Relaxed surfaces of Hf3B4Si (P-6m2)

Miller indices refer to the conventional cell with roughly a = 3.2 Å, c = 11.0 Å. A slab's termination, or an adsorbate's site, needn't be the most stable one. Unless it was free, the lattice is the bulk crystal's, which may come from another functional.

A (0001) slab with Hf beyond the crystal's formula (B4Hf4Si), relaxed in r2SCAN:
9
Lattice="3.1394 0 0 -1.5697 2.7188 0 0 0 26.1622" pbc="T T F"
Hf 0 0 7.557
B 0 1.813 9.236
B 1.57 0.906 9.251
Hf 0 0 10.939
Si 0 1.813 13.081
Hf 0 0 15.223
B 1.57 0.906 16.911
B 0 1.813 16.926
Hf 0 0 18.605

A (0001) slab with B4Hf3 beyond the crystal's formula (B8Hf6Si), relaxed in r2SCAN:
15
Lattice="3.1394 0 0 -1.5697 2.7188 0 0 0 33.0553" pbc="T T F"
Hf 0 0 7.525
B 1.57 0.906 9.204
B 0 1.813 9.205
Hf 0 0 10.95
B 1.57 0.906 12.707
B 0 1.813 12.695
Hf 0 0 14.396
Si 0 1.813 16.528
Hf 0 0 18.66
B 1.57 0.906 20.348
B 0 1.813 20.36
Hf 0 0 22.105
B 1.57 0.906 23.851
B 0 1.813 23.851
Hf 0 0 25.53
